Relaxed surfaces of PrNi4B (P6/mmm)

Miller indices refer to the conventional cell with roughly a = 5.1 Å, c = 7.0 Å. A slab's termination, or an adsorbate's site, needn't be the most stable one. Unless it was free, the lattice is the bulk crystal's, which may come from another functional.

A (0001) slab (4 B, 16 Ni and 4 Pr atoms), relaxed in RPBE with the first 9 atoms held:
24
Lattice="5.1435 0 0 -2.5717 4.4544 0 0 0 27.5877" pbc="T T F"
Pr 0 0 11.308
B 2.572 1.485 11.308
B 0 2.97 11.308
Ni 2.572 0 12.751
Ni -1.286 2.227 12.751
Ni 1.286 2.227 12.751
Pr 0 0 14.836
Ni 2.572 1.485 14.836
Ni 0 2.97 14.836
Pr 0 0 7.622
Ni 2.572 1.485 7.869
Ni 0 2.97 7.869
Ni 2.572 0 9.875
Ni -1.286 2.227 9.875
Ni 1.286 2.227 9.875
Ni 2.572 0 16.894
Ni -1.286 2.227 16.894
Ni 1.286 2.227 16.894
B 2.572 1.485 18.354
B 0 2.97 18.354
Pr 0 0 18.501
Ni 2.572 0 19.741
Ni -1.286 2.227 19.741
Ni 1.286 2.227 19.741

A (0001) slab with O added as an adsorbate (4 B, 16 Ni, 1 O and 4 Pr atoms), relaxed in RPBE with the first 18 atoms held:
25
Lattice="5.1435 0 0 -2.5717 4.4544 0 0 0 27.5877" pbc="T T F"
Ni 2.572 0 6.597
Ni -1.286 2.227 6.597
Ni 1.286 2.227 6.597
Pr 0 0 7.837
B 2.572 1.485 7.984
B 0 2.97 7.984
Ni 2.572 0 9.444
Ni -1.286 2.227 9.444
Ni 1.286 2.227 9.444
Pr 0 0 11.501
Ni 2.572 1.485 11.501
Ni 0 2.97 11.501
Ni 2.572 0 13.586
Ni -1.286 2.227 13.586
Ni 1.286 2.227 13.586
Pr 0 0 15.03
B 2.572 1.485 15.03
B 0 2.97 15.03
Ni -1.286 2.227 16.413
Ni 1.288 2.224 16.468
Ni 0.002 4.451 16.468
Ni 2.6 1.485 18.45
Ni -0.014 2.945 18.45
Pr -2.57 4.451 18.935
O -1.247 2.161 19.646

A (0001) slab with CO added as an adsorbate (4 B, 1 C, 16 Ni, 1 O and 4 Pr atoms), relaxed in RPBE with the first 18 atoms held:
26
Lattice="5.1435 0 0 -2.5717 4.4544 0 0 0 27.5877" pbc="T T F"
Ni 2.572 0 6.597
Ni -1.286 2.227 6.597
Ni 1.286 2.227 6.597
Pr 0 0 7.837
B 2.572 1.485 7.984
B 0 2.97 7.984
Ni 2.572 0 9.444
Ni -1.286 2.227 9.444
Ni 1.286 2.227 9.444
Pr 0 0 11.501
Ni 2.572 1.485 11.501
Ni 0 2.97 11.501
Ni 2.572 0 13.586
Ni -1.286 2.227 13.586
Ni 1.286 2.227 13.586
Pr 0 0 15.03
B 2.572 1.485 15.03
B 0 2.97 15.03
Ni -1.278 2.232 16.47
Ni 1.278 2.232 16.47
Ni 0 4.445 16.471
Ni 2.572 1.484 18.436
Ni 0 2.967 18.577
Pr 2.572 4.452 18.692
C 0 2.96 20.315
O 0 2.954 21.493

A (0001) slab (4 B, 16 Ni and 4 Pr atoms), relaxed in RPBE with the first 18 atoms held:
24
Lattice="5.1435 0 0 -2.5717 4.4544 0 0 0 27.5877" pbc="T T F"
Ni 2.572 0 6.597
Ni -1.286 2.227 6.597
Ni 1.286 2.227 6.597
Pr 0 0 7.837
B 2.572 1.485 7.984
B 0 2.97 7.984
Ni 2.572 0 9.444
Ni -1.286 2.227 9.444
Ni 1.286 2.227 9.444
Pr 0 0 11.501
Ni 2.572 1.485 11.501
Ni 0 2.97 11.501
Ni 2.572 0 13.586
Ni -1.286 2.227 13.586
Ni 1.286 2.227 13.586
Pr 0 0 15.03
B 2.572 1.485 15.03
B 0 2.97 15.03
Ni 2.572 0 16.466
Ni -1.286 2.227 16.462
Ni 1.286 2.227 16.466
Ni 2.581 1.49 18.47
Ni -0.009 2.964 18.47
Pr 0 0 18.72

A (11-22) slab (12 B, 48 Ni and 12 Pr atoms), relaxed in r2SCAN:
72
Lattice="8.5674 0 0 0 8.7569 0 0 0 27.4484" pbc="T T F"
Ni 0.311 0 7.962
Pr 1.207 4.378 8.283
Pr 5.477 0 8.537
B 1.346 1.508 8.61
Ni 3.211 2.216 8.643
Ni 3.211 6.541 8.643
B 1.346 7.249 8.61
Ni 5.481 2.999 8.814
Ni 5.481 5.758 8.814
Ni 7.998 2.186 8.858
Ni 7.998 6.571 8.858
Ni 2.468 0 9.375
Ni 7.269 4.378 9.8
Ni 1.713 2.233 10.486
Ni 1.713 6.524 10.486
Pr 8.39 0 10.636
Ni 4.165 1.4 10.638
B 8.415 2.941 10.637
B 8.415 5.815 10.637
Ni 4.165 7.357 10.638
Pr 3.988 4.378 10.739
Ni 6.502 2.186 10.848
Ni 6.502 6.571 10.848
Ni 0.985 4.378 11.456
Ni 5.749 0 11.871
Ni 0.212 2.203 12.506
Ni 0.212 6.554 12.506
Pr 2.61 0 12.682
B 6.889 1.465 12.703
Pr 6.88 4.378 12.684
B 6.889 7.292 12.703
Ni 2.575 2.905 12.756
Ni 2.575 5.852 12.756
Ni 4.981 2.177 12.894
Ni 4.981 6.58 12.894
Ni 8.031 0 13.532
Ni 4.245 4.378 13.916
Ni 7.296 2.202 14.555
Ni 7.296 6.555 14.555
Ni 1.134 1.474 14.692
B 5.388 2.914 14.745
B 5.388 5.843 14.745
Ni 1.134 7.283 14.692
Pr 5.396 0 14.764
Pr 1.099 4.378 14.766
Ni 3.497 2.175 14.942
Ni 3.497 6.581 14.942
Ni 6.527 4.378 15.577
Ni 2.724 0 15.993
Ni 5.774 2.192 16.6
Ni 5.774 6.565 16.6
Pr 8.289 0 16.71
B 3.861 1.437 16.812
Ni 8.111 2.978 16.811
Pr 3.887 4.378 16.812
Ni 8.111 5.778 16.811
B 3.861 7.32 16.812
Ni 1.996 2.146 16.962
Ni 1.996 6.611 16.962
Ni 5.007 0 17.649
Ni 1.241 4.378 18.073
Ni 6.795 1.379 18.634
Ni 4.279 2.192 18.591
Ni 4.279 6.565 18.591
Ni 6.795 7.377 18.634
Ni 0.498 2.162 18.805
B 2.363 2.871 18.838
B 2.363 5.886 18.838
Ni 0.498 6.595 18.805
Pr 6.799 4.378 18.911
Pr 2.502 0 19.166
Ni 3.398 4.378 19.487

A (10-10) slab (6 B, 24 Ni and 6 Pr atoms), relaxed in r2SCAN with the first 12 atoms held:
36
Lattice="5.0558 0 0 0 6.9166 0 0 0 27.2358" pbc="T T F"
Ni 0 0 12.158
B 0 3.458 12.158
Ni 1.264 2.031 12.888
Ni 3.792 2.031 12.888
Ni 1.264 4.885 12.888
Ni 3.792 4.885 12.888
Ni 2.528 0 13.618
B 2.528 3.458 13.618
Pr 0 0 15.077
Ni 2.528 2.031 15.077
Pr 0 3.458 15.077
Ni 2.528 4.885 15.077
B 2.528 3.458 7.923
Ni 2.528 0 8.175
Ni 1.27 2.108 8.499
Ni 3.786 2.108 8.499
Ni 1.27 4.809 8.499
Ni 3.786 4.809 8.499
Ni 0 0 8.914
B 0 3.458 9.203
Pr 2.528 0 10.747
Ni 0 2.015 10.692
Pr 2.528 3.458 10.699
Ni 0 4.902 10.692
Ni 2.528 0 16.522
B 2.528 3.458 16.567
Ni 1.289 2.061 17.294
Ni 3.767 2.061 17.294
Ni 1.289 4.856 17.294
Ni 3.767 4.856 17.294
Ni 0 0 17.964
B 0 3.458 18.106
Pr 2.528 0 19.258
Ni 0 1.974 19.353
Ni 0 4.943 19.353
Pr 2.528 3.458 19.687

A (10-11) slab (12 B, 48 Ni and 12 Pr atoms), relaxed in r2SCAN:
72
Lattice="8.5674 0 0 -2.9835 9.6614 0 0 0 26.6585" pbc="T T F"
Pr 2.609 0.8 7.682
Ni 5.535 4.33 8.627
Ni 4.003 9.193 8.639
Ni 3.264 3.462 8.695
Ni 1.652 8.637 8.693
Ni 0.175 1.36 8.946
Ni -1.244 6.209 8.947
Ni -2.095 8.634 8.935
B 1.326 3.02 8.967
Ni -0.489 3.838 8.954
B -0.204 7.91 8.961
Pr 3.931 6.486 9.418
Pr 5.575 1.732 9.664
B 1.318 0.404 10.263
Ni 1.703 4.502 10.285
B -0.141 5.251 10.253
Ni 0.946 6.906 10.281
Ni 2.472 2.044 10.401
Ni 0.201 9.354 10.4
Ni 6.491 4.651 10.75
Ni 4.995 9.479 10.768
Ni 4.105 3.966 10.865
Ni 2.648 8.695 10.85
Pr -1.716 7.392 11.448
Pr -0.166 2.611 11.479
Ni 2.638 6.108 11.982
Ni 4.083 1.258 12.123
Ni 0.244 5.376 12.244
Ni 1.706 0.517 12.251
Ni 6.471 0.681 12.571
Ni 5.737 3.099 12.576
Ni 4.978 5.501 12.571
Ni 4.223 7.912 12.566
B 6.901 4.778 12.722
B 5.389 9.6 12.735
Pr 2.606 3.487 13.342
Pr 1.103 8.241 13.316
B 6.888 2.128 13.924
B 5.376 6.95 13.936
Ni 0.222 1.385 14.087
Ni -0.514 3.816 14.092
Ni -1.269 6.227 14.088
Ni -2.028 8.629 14.083
Ni 4.986 1.55 14.407
Ni 3.465 6.352 14.414
Ni 2.61 0.809 14.536
Ni 1.071 5.62 14.676
Pr 5.425 4.336 15.211
Pr 3.875 9.118 15.179
Ni 1.061 3.033 15.808
Ni -0.396 7.762 15.793
Ni 7.282 2.249 15.891
Ni 5.785 7.077 15.909
Ni 4.22 0.022 16.257
Ni 3.508 2.374 16.259
B 5.375 1.663 16.396
Ni 2.763 4.822 16.377
B 3.85 6.477 16.406
Ni 2.005 7.226 16.373
Pr 1.118 0.334 16.995
Pr -0.222 5.242 17.241
Ni 6.517 0.707 17.712
Ni 5.804 3.094 17.723
B 3.913 3.818 17.697
Ni 4.953 5.519 17.711
Ni 4.198 7.89 17.705
B 2.383 8.709 17.691
Ni -0.294 2.535 18.019
Ni 2.057 3.091 17.966
Ni -1.826 7.398 18.032
Ni 0.445 8.266 17.963
Pr 4.084 1.267 18.976

A (0001) slab (4 B, 16 Ni and 4 Pr atoms), relaxed in r2SCAN with the first 9 atoms held:
24
Lattice="5.0558 0 0 -2.5279 4.3784 0 0 0 27.362" pbc="T T F"
Pr 0 0 12.665
Ni 2.528 1.459 12.665
Ni 0 2.919 12.665
Ni 2.528 0 14.697
Ni -1.264 2.189 14.697
Ni 1.264 2.189 14.697
Pr 0 0 16.124
B 2.528 1.459 16.124
B 0 2.919 16.124
Ni 2.528 0 7.857
Ni -1.264 2.189 7.857
Ni 1.264 2.189 7.857
Pr 0 0 9.054
B 2.528 1.459 9.226
B 0 2.919 9.226
Ni 2.528 0 10.663
Ni -1.264 2.189 10.663
Ni 1.264 2.189 10.663
Ni 2.528 0 17.536
Ni -1.264 2.189 17.536
Ni 1.264 2.189 17.536
Ni 2.528 1.459 19.481
Ni 0 2.919 19.481
Pr 0 0 19.779

A (21-33) slab (16 B, 64 Ni and 16 Pr atoms), relaxed in r2SCAN with the first 36 atoms held:
96
Lattice="8.5674 0 0 -1.4918 13.2929 0 0 0 26.1553" pbc="T T F"
Pr 1.3 4.953 11.141
Ni 3.198 2.763 11.301
Ni 2.452 9.409 11.301
Ni 5.584 3.511 11.365
B 1.3 2.069 11.589
Ni 7.97 2.817 11.653
Pr 5.584 0.627 11.813
Ni 1.706 11.729 11.973
B -0.192 12.477 12.037
Ni 7.224 5.137 12.325
Ni 4.092 11.035 12.261
Ni 6.478 11.784 12.325
Pr -0.192 9.593 12.485
Ni 2.452 0.756 12.645
Ni 1.706 7.402 12.645
Ni 4.092 8.151 12.709
B -0.192 6.709 12.934
Ni 6.478 7.457 12.998
Pr 4.092 5.266 13.158
Ni 1.706 3.076 13.318
B -0.192 3.824 13.382
Ni 4.092 2.382 13.606
Ni 6.478 3.131 13.67
Ni 5.732 9.777 13.67
Pr 8.376 0.94 13.83
Ni 0.961 5.396 13.99
Ni 0.215 12.042 13.99
Ni 2.6 12.791 14.054
B 6.884 11.348 14.278
Ni 4.986 12.097 14.342
Pr 2.6 9.906 14.502
Ni 0.215 7.716 14.662
B 6.884 8.464 14.726
Ni 5.732 1.124 15.014
Ni 2.6 7.022 14.95
Ni 4.986 7.77 15.014
Pr 6.675 13.158 7.928
Pr 2.711 8.887 8.125
B 2.878 11.797 8.088
Ni 4.692 11.082 8.182
Ni 7.007 10.319 8.406
Ni 1.007 11.158 8.4
Ni 1.788 4.546 8.467
Ni 5.435 0.073 8.801
Ni 4.703 6.826 8.806
Ni 6.993 7.611 8.827
B 2.833 6.125 8.885
Pr 6.941 4.609 9.047
Ni 0.919 6.839 9.035
B 2.836 3.197 9.348
Ni 4.716 2.408 9.414
Pr 2.777 0.388 9.563
Ni 7.026 1.765 9.626
Ni 0.188 9.143 9.643
Ni 0.904 2.514 9.664
Ni 3.965 4.755 9.864
Ni 3.159 11.351 10.004
Ni 5.587 12.108 10.137
B 1.303 10.704 10.275
Ni -0.576 11.491 10.303
Pr 5.499 9.247 10.531
Ni 3.19 7.134 10.624
B 1.33 7.856 10.685
Ni 5.63 6.332 10.922
Ni 0.175 0.5 10.963
Ni -0.587 7.136 10.985
Pr 6.875 5.571 15.194
Ni 0.194 3.4 15.321
Ni -0.579 10.018 15.302
Ni 2.537 4.182 15.402
B 6.844 2.679 15.634
Ni 4.981 3.4 15.683
Pr 2.691 1.227 15.784
Ni -1.347 12.357 15.965
B 5.354 13.127 16.04
Ni 3.513 12.439 16.283
Ni 4.209 5.781 16.439
Ni 0.925 11.566 16.389
Ni 7.298 7.941 16.603
Ni 7.996 1.406 16.661
Ni 1.139 8.879 16.662
Ni 3.486 8.169 16.873
B 5.325 7.343 16.962
Pr 5.611 10.146 16.979
Ni 7.259 3.696 17.282
Pr 1.259 5.967 17.257
B 5.344 4.408 17.423
Ni 1.206 2.912 17.453
Ni 3.477 3.715 17.503
Ni 2.813 10.459 17.48
Ni 1.201 0.155 17.811
Ni 6.373 5.987 17.854
Ni 5.67 12.771 17.917
Ni 2.023 12.675 18.122
Pr 5.426 1.648 18.184
B 3.852 12.037 18.203

A (20-21) slab (10 B, 40 Ni and 10 Pr atoms), relaxed in r2SCAN with the first 24 atoms held:
60
Lattice="5.0558 0 0 2.5279 14.5096 0 0 0 25.648" pbc="T T F"
Pr 5.056 9.891 10.911
Ni 1.264 3.997 11.341
Ni 3.792 3.997 11.341
Ni 2.528 6.154 11.259
Ni 2.528 11.252 11.341
B 5.056 2.416 11.606
Pr 5.056 13.188 11.954
B 2.528 9.451 12.302
Ni 5.056 0.615 12.567
Ni 3.792 7.87 12.567
Ni 6.32 7.87 12.567
Ni 5.056 5.713 12.65
Pr 2.528 1.976 12.998
Ni 2.528 12.748 13.346
Ni 5.056 3.336 13.429
Ni 3.792 10.591 13.429
Ni 6.32 10.591 13.429
B 5.056 9.01 13.694
Pr 2.528 5.273 14.041
B 5.056 1.535 14.389
Ni 5.056 7.209 14.654
Ni 5.056 12.308 14.737
Ni 3.792 14.464 14.654
Ni 6.32 14.464 14.654
Pr 2.528 14.173 7.984
B 5.056 10.706 8.232
Ni 2.528 1.765 8.51
Ni 3.751 9.293 8.464
Ni 6.361 9.294 8.464
Pr 5.056 3.327 8.643
Ni 2.528 7.021 8.719
Ni 3.802 11.863 9.171
Ni 6.309 11.863 9.171
Ni 5.056 14.005 9.273
Ni 2.527 4.707 9.359
B 2.528 10.37 9.519
Pr 5.056 6.63 9.891
B 2.528 2.878 10.119
Ni 1.231 1.291 10.466
Ni 3.825 1.29 10.466
Ni 2.528 8.552 10.515
Ni 2.528 13.613 10.59
Pr 2.528 8.559 15.074
Ni 1.251 2.69 15.469
Ni 3.805 2.69 15.468
Ni 5.056 9.924 15.478
Ni 5.056 4.786 15.684
B 2.528 1.07 15.845
Pr 2.528 11.879 16.116
B 5.056 8.099 16.486
Ni 2.528 4.464 16.605
Ni 5.056 13.78 16.65
Ni 1.279 6.608 16.799
Ni 3.777 6.608 16.799
Pr 5.055 0.835 17.328
Ni 5.056 11.458 17.273
Ni 2.527 2.188 17.403
Ni 3.827 9.206 17.515
Ni 6.285 9.206 17.515
B 2.528 7.784 17.718

A (10-12) slab (8 B, 32 Ni and 8 Pr atoms), relaxed in r2SCAN:
48
Lattice="5.0558 0 0 0 11.1589 0 0 0 25.9415" pbc="T T F"
Ni 2.528 1.452 7.945
B 2.528 3.441 8.127
Ni 0 8.748 8.312
Pr 0 2.161 8.458
Pr 2.528 7.559 8.807
Ni 1.24 4.741 8.861
Ni 3.816 4.741 8.861
Ni 1.252 10.713 9.167
Ni 3.804 10.713 9.167
Ni 0 6.657 9.715
B 2.528 0.996 9.812
Ni 2.528 3.037 10.064
Ni 0 9.03 10.584
B 0 11.082 10.674
Ni 2.528 5.441 10.788
Ni 1.241 1.359 11.318
Ni 3.815 1.359 11.318
Pr 0 4.228 11.592
Pr 2.528 9.884 11.609
Ni 1.261 7.261 11.837
Ni 3.795 7.261 11.837
Ni 2.528 3.129 12.55
B 0 8.727 12.558
Ni 0 10.762 12.693
Ni 2.528 5.535 13.248
Ni 0 2.009 13.391
B 2.528 7.57 13.384
Ni 1.267 9.036 14.104
Ni 3.789 9.036 14.104
Pr 2.528 0.911 14.35
Pr 0 6.413 14.332
Ni 1.287 3.78 14.623
Ni 3.769 3.78 14.623
Ni 0 10.856 15.153
B 2.528 5.216 15.267
Ni 2.528 7.267 15.357
Ni 0 2.101 15.877
B 0 4.143 16.13
Ni 2.528 9.64 16.226
Ni 1.276 5.584 16.774
Ni 3.779 5.584 16.774
Ni 1.288 0.397 17.08
Ni 3.768 0.397 17.08
Pr 0 8.738 17.134
Pr 2.528 2.977 17.483
Ni 2.528 7.549 17.629
B 0 1.698 17.815
Ni 0 3.686 17.996

A (11-23) slab (14 B, 56 Ni and 14 Pr atoms), relaxed in r2SCAN with the first 31 atoms held:
84
Lattice="8.7569 0 0 4.3784 10.2641 0 0 0 27.4842" pbc="T T F"
Ni 2.189 2.358 11.592
Ni 6.568 2.358 11.592
Ni 8.757 7.897 12.039
Ni 2.919 4.661 12.241
Ni 5.838 4.661 12.241
Pr 8.757 4.661 12.241
Ni 8.757 1.424 12.444
Ni 6.568 6.963 12.89
Ni 10.946 6.963 12.89
Pr 4.378 8.859 13.093
B 7.297 8.859 13.093
B 10.216 8.859 13.093
Ni 2.189 0.491 13.296
Ni 6.568 0.491 13.296
Ni 4.378 6.03 13.742
Ni 1.459 2.793 13.945
Pr 4.378 2.793 13.945
Ni 7.297 2.793 13.945
Ni 8.757 9.821 14.148
Ni 2.189 5.096 14.594
Ni 6.568 5.096 14.594
B 5.838 6.991 14.797
Pr 8.757 6.991 14.797
B 11.676 6.991 14.797
Ni 6.568 8.887 14.999
Ni 10.946 8.887 14.999
Ni 8.757 4.162 15.446
Ni 2.919 0.925 15.648
Ni 5.838 0.925 15.648
Pr 8.757 0.925 15.648
Ni 4.378 7.953 15.851
Pr 4.591 4.095 7.731
Ni 2.274 2.564 7.956
Ni 4.66 6.694 7.958
B 10.23 4.356 8.092
Ni 11.098 6.056 8.381
Pr 8.904 8.267 8.674
Ni 4.391 1.444 8.768
B 6.501 6.124 8.833
Ni 11.846 8.322 8.927
Ni 8.697 5.217 9.023
Ni 5.989 8.167 9.065
Pr 8.632 2.233 9.272
Ni 2.201 0.418 9.501
Ni 6.514 0.414 9.566
B 2.915 2.344 9.737
B 5.855 2.405 9.685
Ni 2.153 4.211 9.936
Ni 6.542 4.33 9.882
Ni 4.384 9.779 10.361
Ni 7.337 6.61 10.518
Ni 10.111 6.556 10.54
Ni 4.382 3.343 10.701
Pr 4.305 6.436 10.661
Ni 10.94 8.819 11.181
Ni 6.583 8.882 11.23
B 1.452 0.51 11.365
Pr 4.379 0.454 11.372
B 7.313 0.484 11.394
Ni 2.129 3.207 16.31
Ni 6.627 3.202 16.318
Pr 4.378 5.078 16.503
B 7.321 5.063 16.486
B 10.2 5.066 16.492
Ni 10.953 6.964 16.65
Ni 6.561 6.972 16.661
Ni 4.363 2.257 17.22
Ni 11.599 9.24 17.295
Ni 5.912 9.251 17.421
Ni 8.766 6.005 17.531
Pr 8.712 9.568 17.495
Ni 2.057 1.39 17.873
Ni 6.613 1.375 17.936
B 2.865 3.192 18.198
B 5.875 3.188 18.201
Ni 2.201 5.121 18.321
Ni 6.561 5.103 18.31
Ni 8.73 0.405 18.489
Pr 8.742 3.28 18.688
Ni 7.381 7.465 18.798
Ni 10.225 7.594 18.8
Ni 4.37 4.079 19.042
Pr 4.389 7.553 19.05
Ni 11.113 9.754 19.442

A (30-32) slab (16 B, 64 Ni and 16 Pr atoms), relaxed in r2SCAN with the first 36 atoms held:
96
Lattice="5.0558 0 0 0 22.5219 0 0 0 26.3171" pbc="T T F"
Ni 2.528 14.616 11.259
Ni 1.264 10.022 11.696
Ni 3.792 10.022 11.696
B 0 0.916 11.814
Pr 2.528 4.67 11.814
B 0 8.424 11.814
Ni 2.528 12.177 11.814
Pr 0 15.931 11.814
Ni 2.528 19.685 11.814
Ni 1.264 21.84 11.931
Ni 3.792 21.84 11.931
Ni 2.528 17.246 12.369
Ni 0 6.541 12.604
Ni 1.264 1.947 13.041
Ni 3.792 1.947 13.041
B 2.528 0.349 13.159
Ni 0 4.102 13.159
Pr 2.528 7.856 13.159
Ni 0 11.61 13.159
B 2.528 15.363 13.159
Pr 0 19.117 13.159
Ni 1.264 13.765 13.276
Ni 3.792 13.765 13.276
Ni 0 9.171 13.713
Ni 2.528 20.988 13.948
Ni 1.264 16.395 14.386
Ni 3.792 16.395 14.386
Ni 2.528 3.535 14.503
B 0 7.289 14.503
Pr 2.528 11.042 14.503
B 0 14.796 14.503
Ni 2.528 18.55 14.503
Pr 0 22.303 14.503
Ni 1.264 5.69 14.621
Ni 3.792 5.69 14.621
Ni 2.528 1.096 15.058
B 2.528 2.537 7.886
Ni 1.225 1.108 7.974
Ni 3.831 1.108 7.974
Pr 0 6.012 7.954
Ni 0 21.358 8.06
Ni 0 18.969 8.521
Ni 2.528 8.06 8.67
Ni 1.277 3.6 8.932
Ni 3.779 3.6 8.932
Pr 0 9.605 8.947
Pr 2.528 20.636 9.03
B 0 2.085 9.123
B 0 17.077 9.14
Ni 2.528 5.731 9.22
Ni 2.528 13.289 9.328
Ni 1.292 15.586 9.314
Ni 3.764 15.586 9.314
Ni 2.528 10.923 9.789
Ni 0 0.186 9.956
Ni 1.284 18.083 10.331
Ni 3.772 18.083 10.331
B 2.528 9.028 10.37
Pr 2.528 1.439 10.467
Ni 0 5.219 10.498
Pr 0 12.779 10.497
B 2.528 16.543 10.476
Ni 0 20.283 10.465
Ni 1.232 7.41 10.573
Ni 3.824 7.41 10.573
Ni 0 2.796 11.024
Ni 0 12.882 15.291
Ni 1.252 8.336 15.683
Ni 3.803 8.336 15.683
Pr 0 3.005 15.841
Pr 2.528 14.214 15.833
B 2.528 21.712 15.85
B 2.528 6.686 15.911
Ni 0 17.967 15.859
Ni 1.289 20.138 16.02
Ni 3.767 20.138 16.02
Ni 0 10.397 16.105
Ni 0 15.534 16.366
Ni 2.528 4.821 16.551
Ni 1.276 0.214 17.018
Ni 3.78 0.214 17.018
Ni 2.528 2.451 16.985
Ni 2.528 9.994 16.984
B 0 13.62 17.195
Pr 2.528 17.41 17.199
B 0 21.188 17.285
Pr 0 6.33 17.368
Ni 1.28 12.111 17.377
Ni 3.776 12.111 17.377
Ni 2.528 7.655 17.566
Ni 0 19.271 17.86
Ni 1.227 14.632 18.323
Ni 3.829 14.632 18.323
Ni 0 16.908 18.311
B 2.528 13.199 18.4
Pr 2.528 20.801 18.608

A (11-20) slab (10 B, 40 Ni and 10 Pr atoms), relaxed in r2SCAN:
60
Lattice="6.9166 0 0 0 8.7569 0 0 0 28.1995" pbc="T T F"
Ni 1.928 6.538 7.993
Ni 4.989 6.538 7.993
Pr 3.458 0.011 8.797
B 3.458 5.858 8.963
Ni 2.115 4.351 9.074
Ni 4.802 4.351 9.074
Ni 0 5.635 9.088
B 3.458 2.98 9.153
Pr 0 8.667 9.238
Ni 0 3.111 9.396
Ni 2.071 2.138 10.229
Ni 4.846 2.138 10.229
Ni 2.021 6.592 10.321
Ni 4.896 6.592 10.321
Ni 2.046 0.002 11.518
Ni 4.871 0.002 11.518
B 3.458 1.431 11.527
Ni 0 1.5 11.516
B 3.458 7.316 11.52
Pr 3.458 4.389 11.568
Ni 0 7.306 11.627
Pr 0 4.412 11.707
Ni 2.052 2.181 12.82
Ni 4.865 2.181 12.82
Ni 2.053 6.593 12.833
Ni 4.864 6.593 12.833
Pr 0 0.045 14.1
Pr 3.458 0.013 14.1
Ni 0 2.863 14.1
B 3.458 2.922 14.1
Ni 2.033 4.384 14.1
Ni 4.884 4.384 14.1
B 3.458 5.841 14.1
Ni 0 5.929 14.1
Ni 2.052 2.181 15.38
Ni 4.865 2.181 15.38
Ni 2.053 6.593 15.366
Ni 4.864 6.593 15.366
Pr 0 4.412 16.492
Pr 3.458 4.389 16.631
Ni 0 7.306 16.573
Ni 2.046 0.002 16.681
Ni 4.871 0.002 16.681
B 3.458 1.431 16.673
Ni 0 1.5 16.684
B 3.458 7.316 16.68
Ni 2.021 6.592 17.879
Ni 4.896 6.592 17.879
Ni 2.071 2.138 17.97
Ni 4.846 2.138 17.97
Ni 0 3.111 18.803
B 3.458 2.98 19.046
Pr 0 8.667 18.962
Ni 2.115 4.351 19.126
Ni 4.802 4.351 19.126
Ni 0 5.635 19.112
B 3.458 5.858 19.237
Pr 3.458 0.011 19.403
Ni 1.928 6.538 20.207
Ni 4.989 6.538 20.207

A (31-40) slab (18 B, 72 Ni and 18 Pr atoms), relaxed in r2SCAN with the first 42 atoms held:
108
Lattice="6.9166 0 0 0 18.2289 0 0 0 26.2868" pbc="T T F"
Ni 0 9.114 11.221
B 3.458 9.114 11.221
Ni 2.031 3.856 11.423
Ni 4.885 3.856 11.423
Ni 2.031 12.971 11.423
Ni 4.885 12.971 11.423
Ni 0 16.827 11.625
B 3.458 16.827 11.625
Pr 0 6.31 12.03
Pr 3.458 6.31 12.03
Ni 2.031 15.424 12.03
Ni 4.885 15.424 12.03
Ni 0 14.022 12.435
B 3.458 14.022 12.435
Ni 2.031 8.764 12.637
Ni 4.885 8.764 12.637
Ni 2.031 17.878 12.637
Ni 4.885 17.878 12.637
Ni 0 3.506 12.84
B 3.458 3.506 12.84
Ni 2.031 2.103 13.245
Ni 4.885 2.103 13.245
Pr 0 11.218 13.245
Pr 3.458 11.218 13.245
Ni 0 0.701 13.649
B 3.458 0.701 13.649
Ni 2.031 4.557 13.852
Ni 4.885 4.557 13.852
Ni 2.031 13.672 13.852
Ni 4.885 13.672 13.852
Ni 0 8.413 14.054
B 3.458 8.413 14.054
Ni 2.031 7.011 14.459
Ni 4.885 7.011 14.459
Pr 0 16.126 14.459
Pr 3.458 16.126 14.459
Ni 0 5.609 14.864
B 3.458 5.609 14.864
Ni 2.031 0.351 15.066
Ni 4.885 0.351 15.066
Ni 2.031 9.465 15.066
Ni 4.885 9.465 15.066
Ni 1.993 7.462 7.97
Ni 4.924 7.462 7.97
Ni 1.908 16.642 7.953
Ni 5.008 16.642 7.953
B 3.458 2.12 8.124
Pr 3.458 9.894 8.18
Ni 2.12 0.77 8.419
Ni 4.797 0.77 8.419
Ni 0 2.063 8.419
Pr 0 9.749 8.616
B 3.458 17.507 8.722
Ni 0 17.798 8.804
Ni 2.113 3.2 8.981
Ni 4.804 3.2 8.981
Ni 1.957 12.177 9.114
Ni 4.96 12.177 9.114
Ni 0 6.874 9.216
B 3.458 7.053 9.152
Pr 3.458 14.65 9.305
Ni 2.096 5.619 9.578
Ni 4.821 5.619 9.578
Ni 0 4.273 9.726
Pr 0 14.77 9.714
B 3.458 4.241 9.995
Ni 2.032 8.096 10.225
Ni 4.884 8.096 10.225
Ni 2.037 17.151 10.235
Ni 4.88 17.151 10.235
B 3.458 11.919 10.337
Ni 0 11.909 10.45
Pr 3.458 1.403 10.813
Ni 2.056 10.49 10.822
Ni 4.86 10.49 10.822
Pr 0 1.462 10.935
Ni 0 13.361 15.24
B 3.458 13.325 15.303
Pr 0 2.697 15.549
Pr 3.458 2.79 15.641
Ni 2.053 11.953 15.683
Ni 4.864 11.953 15.683
Ni 0 10.502 16.007
B 3.458 10.499 16.151
Ni 2.073 5.344 16.325
Ni 4.844 5.344 16.325
Ni 2.075 14.344 16.395
Ni 4.842 14.344 16.395
B 3.458 18.204 16.515
Pr 0 7.699 16.72
Ni 0 18.147 16.838
Ni 2.118 16.798 16.923
Ni 4.799 16.798 16.923
Ni 0 15.557 17.022
Pr 3.458 7.781 17.148
B 3.458 15.427 17.217
Ni 0 4.61 17.403
Ni 1.945 10.219 17.37
Ni 4.971 10.219 17.37
Ni 2.119 1.029 17.514
Ni 4.798 1.029 17.514
B 3.458 4.815 17.588
Pr 0 12.621 17.779
Ni 2.115 3.489 18.001
Ni 4.802 3.489 18.001
Ni 0 2.16 18.102
Pr 3.458 12.434 18.193
B 3.458 2.135 18.351
